Relaxed surfaces of ZnAs2 (P41212)

Miller indices refer to the conventional cell with roughly a = 5.3 Å, c = 19.5 Å. A slab's termination, or an adsorbate's site, needn't be the most stable one. Unless it was free, the lattice is the bulk crystal's, which may come from another functional.

A (001) slab (16 As and 8 Zn atoms), relaxed in r2SCAN+rVV10:
24
Lattice="5.3558 0 0 0 5.3558 0 0 0 31.195" pbc="T T F"
As 1.059 3.817 6.823
Zn 4.748 2.154 7.392
As 2.621 2.803 8.338
As 5.335 0.03 8.395
As 1.719 0.988 9.738
Zn 3.447 4.589 9.793
Zn 0.708 1.84 11.776
As 4.31 3.57 11.827
As 2.53 2.62 13.215
As 5.208 5.347 13.166
Zn 3.386 0.769 14.605
As 1.63 4.396 14.554
As 4.396 1.63 16.641
Zn 0.769 3.386 16.59
As 2.62 2.53 17.98
As 5.347 5.208 18.029
Zn 1.84 0.708 19.419
As 3.57 4.31 19.368
Zn 4.589 3.447 21.402
As 0.988 1.719 21.457
As 0.03 5.335 22.8
As 2.803 2.621 22.857
Zn 2.154 4.748 23.803
As 3.817 1.059 24.372

A (111) slab (48 As and 24 Zn atoms), relaxed in r2SCAN+rVV10:
72
Lattice="7.5743 0 0 3.7871 19.6097 0 0 0 24.8113" pbc="T T F"
As 7.216 12.999 7.249
As 5.841 9.369 7.34
As 7.504 5.716 7.383
As 1.888 7.075 7.512
As 3.761 5.844 7.756
Zn 4.841 12.867 7.79
As 4.207 1.599 8.074
As 3.94 10.68 8.073
As 7.548 10.731 8.39
Zn 5.775 7.173 8.473
Zn 2.018 9.337 8.585
Zn 6.393 2.207 8.801
Zn 3.158 3.67 8.823
As 8.133 3.913 8.879
As 3.797 14.795 8.941
As 7.631 14.691 8.963
Zn 9.451 16.286 9.09
Zn 5.662 18.377 9.567
As 5.697 15.987 9.797
As 7.462 0.127 9.904
As 3.731 0.216 10.018
Zn 4.504 11.239 10.397
As 9.39 18.28 10.451
As 6.949 11.368 10.634
As 5.665 6.303 10.827
As 3.215 13.294 10.824
As 1.925 8.379 10.948
Zn 8.357 13.331 10.866
As 3.738 4.802 11.011
As 7.524 4.814 11.094
Zn 1.871 6.1 11.879
As 3.841 9.522 11.967
As 7.61 9.454 11.964
As 0.508 1.119 12.092
Zn 2.986 1.219 12.155
Zn 5.686 15.904 12.277
Zn 5.684 8.026 12.533
Zn 6.774 3.101 12.659
As 4.298 3.2 12.721
As 3.843 14.407 12.842
As 7.612 14.475 12.847
Zn 9.444 17.829 12.932
As 7.523 19.114 13.719
As 3.737 19.126 13.802
Zn 8.355 10.597 13.946
As 9.502 15.549 13.863
As 3.212 10.636 13.985
As 5.664 17.625 13.984
As 6.951 12.562 14.178
As 1.819 5.649 14.36
Zn 4.505 12.689 14.412
As 7.52 4.105 14.794
As 3.676 4.192 14.909
As 5.695 7.944 15.014
Zn 5.663 5.554 15.245
Zn 1.876 7.644 15.72
As 7.629 9.236 15.85
As 4.345 0.406 15.933
As 3.794 9.136 15.867
Zn 6.944 0.65 15.989
Zn 2.604 2.112 16.01
Zn 9.592 14.593 16.226
Zn 5.772 16.756 16.338
As 7.547 13.2 16.422
As 7.993 2.721 16.737
As 3.939 13.247 16.735
Zn 4.84 11.061 17.022
As 3.762 18.088 17.059
As 9.464 16.855 17.298
As 7.504 18.209 17.427
As 5.836 14.56 17.47
As 7.216 10.929 17.562

A (112) slab (48 As and 24 Zn atoms), relaxed in r2SCAN+rVV10:
72
Lattice="7.5743 0 0 0 20.6777 0 0 0 23.2033" pbc="T T F"
As 3.613 14.068 6.868
As 0.001 14.183 7.008
As 7.493 3.922 7.171
As 4.176 20.463 7.272
As 1.906 5.236 7.396
As 3.356 10.343 7.397
As 3.721 3.913 7.601
As 5.793 7.507 7.728
Zn 5.541 15.268 7.696
Zn 6.374 0.25 8.07
Zn 1.124 10.556 8.206
As 1.908 15.084 8.184
Zn 3.068 1.661 8.342
Zn 1.856 17.461 8.328
As 0.513 1.934 8.417
Zn 4.529 12.267 8.419
As 7.03 12.296 8.445
Zn 5.714 5.146 8.455
As 7.448 18.751 8.836
As 3.976 8.555 8.922
As 0.098 8.429 8.956
As 3.738 18.801 8.959
Zn 2.058 7.019 9.137
As 5.595 17.24 9.105
Zn 1.948 14.466 10.569
As 3.722 2.468 10.659
As 7.517 2.507 10.747
As 5.647 4 10.692
As 0.113 12.867 10.706
As 3.904 12.963 10.697
As 7.096 8.956 11.236
Zn 4.637 9.054 11.246
As 0.513 19.336 11.156
Zn 2.973 19.394 11.234
As 2.002 5.977 11.393
Zn 5.668 16.347 11.398
Zn 1.881 3.571 11.805
As 5.79 13.941 11.81
Zn 6.761 0.525 11.969
As 4.3 0.582 12.047
Zn 0.85 10.865 11.957
As 3.309 10.963 11.968
As 0.117 6.956 12.506
As 3.9 7.052 12.497
As 1.86 15.918 12.512
As 3.73 17.411 12.456
As 7.509 17.451 12.545
Zn 5.735 5.452 12.635
As 1.808 2.678 14.098
Zn 5.846 12.9 14.066
As 7.525 1.117 14.244
As 3.885 11.49 14.247
As 0.188 11.363 14.281
As 3.661 1.167 14.367
Zn 1.927 14.773 14.748
As 3.243 7.623 14.759
Zn 0.742 7.652 14.784
As 4.3 17.985 14.786
Zn 5.643 2.458 14.875
Zn 6.856 18.257 14.861
As 5.695 4.835 15.019
Zn 4.911 9.363 14.998
Zn 2.587 19.668 15.133
Zn 1.754 4.65 15.507
As 2.006 12.412 15.475
As 7.508 16.005 15.602
As 7.143 9.575 15.807
As 5.693 14.683 15.808
As 0.389 20.133 15.931
As 3.706 15.997 16.032
As 3.788 5.736 16.195
As 7.4 5.851 16.335

A (112) slab (48 As and 24 Zn atoms), relaxed in r2SCAN+rVV10:
72
Lattice="7.5743 0 0 0 20.6777 0 0 0 23.2033" pbc="T T F"
As 3.656 14.111 6.83
As 0.039 14.19 6.968
As 7.476 3.928 7.17
As 4.195 20.505 7.314
As 1.873 5.27 7.378
As 3.326 10.326 7.45
As 3.689 3.95 7.619
Zn 5.575 15.318 7.63
As 5.777 7.503 7.75
Zn 6.402 0.262 8.092
Zn 1.084 10.554 8.218
As 1.931 15.101 8.166
Zn 1.864 17.467 8.308
Zn 3.065 1.697 8.359
As 0.525 1.955 8.422
Zn 4.5 12.29 8.362
As 7.011 12.324 8.413
Zn 5.709 5.143 8.469
As 7.471 18.773 8.845
As 0.079 8.423 8.974
As 3.952 8.537 8.956
As 3.748 18.805 8.954
As 5.619 17.254 9.084
Zn 2.043 7.006 9.168
Zn 1.95 14.461 10.539
As 3.732 2.484 10.675
As 5.659 4.014 10.707
As 0.103 12.875 10.677
As 3.896 12.946 10.669
As 7.531 2.517 10.751
As 0.532 19.337 11.167
Zn 2.993 19.386 11.234
Zn 4.625 9.042 11.269
As 7.081 8.96 11.253
As 1.989 5.977 11.42
Zn 5.673 16.344 11.37
Zn 1.886 3.575 11.833
As 5.776 13.942 11.783
Zn 0.838 10.877 11.934
Zn 6.78 0.532 11.969
As 4.32 0.581 12.036
As 3.294 10.959 11.951
As 0.108 6.972 12.534
As 3.89 7.044 12.527
As 1.872 15.905 12.496
As 3.744 17.402 12.452
As 7.519 17.435 12.529
Zn 5.738 5.457 12.665
Zn 5.83 12.913 14.035
As 1.832 2.664 14.119
As 7.535 1.114 14.249
As 0.165 11.382 14.248
As 3.866 11.495 14.229
As 3.684 1.146 14.358
Zn 1.922 14.775 14.734
Zn 0.713 7.628 14.841
As 3.224 7.595 14.79
As 4.312 17.964 14.781
Zn 6.852 18.222 14.844
Zn 5.651 2.452 14.895
As 5.718 4.818 15.037
Zn 4.871 9.364 14.985
Zn 2.615 19.657 15.111
As 1.989 12.415 15.454
Zn 1.788 4.601 15.574
As 7.476 15.968 15.584
As 7.113 9.593 15.754
As 5.66 14.649 15.826
As 0.408 20.092 15.889
As 3.689 15.99 16.033
As 3.826 5.728 16.236
As 7.443 5.808 16.373
